Relaxed surfaces of KBa2SbS5 (I4/mcm)

Miller indices refer to the conventional cell with roughly a = 8.3 Å, c = 14.0 Å. A slab's termination, or an adsorbate's site, needn't be the most stable one. Unless it was free, the lattice is the bulk crystal's, which may come from another functional.

A (102) slab (16 Ba, 8 K, 40 S and 8 Sb atoms), relaxed in r2SCAN+rVV10 with the first 32 atoms held:
72
Lattice="8.5041 0 0 0 22.322 0 0 0 25.8846" pbc="T T F"
S 1.252 5.596 10.763
S 7.252 16.757 10.763
S 5.504 0.417 11.236
S 3 11.578 11.236
K 0 2.341 11.565
Sb 4.252 2.341 11.565
S 4.252 7.921 11.565
K 0 13.502 11.565
Sb 4.252 13.502 11.565
S 4.252 19.082 11.565
S 5.504 4.264 11.895
S 3 15.425 11.895
S 7.252 10.246 12.368
S 1.252 21.408 12.368
Ba 7.097 6.849 12.477
Ba 1.408 18.01 12.477
Ba 2.844 5.754 13.408
Ba 5.66 16.915 13.408
S 3 2.356 13.517
S 5.504 13.517 13.517
S 1.252 8.338 13.99
S 7.252 19.5 13.99
S 0 4.681 14.319
Sb 0 10.262 14.319
K 4.252 10.262 14.319
S 0 15.842 14.319
Sb 0 21.423 14.319
K 4.252 21.423 14.319
S 7.252 1.024 14.649
S 1.252 12.185 14.649
S 5.504 7.007 15.122
S 3 18.168 15.122
S 3.046 9.509 7.933
S 1.081 10.268 7.921
S 5.458 20.67 7.933
S 7.423 21.429 7.921
Ba 5.65 1.422 8.03
Ba 2.854 12.583 8.03
S 7.161 3.813 8.647
Sb 0.163 5.68 8.587
S 1.343 14.974 8.647
Sb 8.341 16.841 8.587
K 4.415 5.748 9.284
S 7.198 7.483 9.288
K 4.089 16.909 9.284
S 1.306 18.644 9.288
S 2.929 2.261 9.622
S 5.575 13.422 9.622
Ba 5.492 9.93 9.823
Ba 3.012 21.091 9.823
Ba 1.502 8.797 10.594
Ba 7.002 19.958 10.594
Ba 5.754 3.805 15.29
Ba 2.75 14.966 15.29
Ba 1.24 2.673 16.062
Ba 7.264 13.834 16.062
S 7.181 10.342 16.263
S 1.323 21.503 16.263
S 2.946 5.12 16.597
K 0.163 6.854 16.601
S 5.558 16.281 16.597
K 8.341 18.015 16.601
S 2.909 8.789 17.238
S 5.595 19.95 17.238
Sb 4.415 6.922 17.298
Sb 4.089 18.083 17.298
Ba 7.106 0.02 17.854
Ba 1.398 11.181 17.854
S 5.333 2.334 17.964
S 7.298 3.093 17.952
S 3.171 13.495 17.964
S 1.206 14.255 17.952
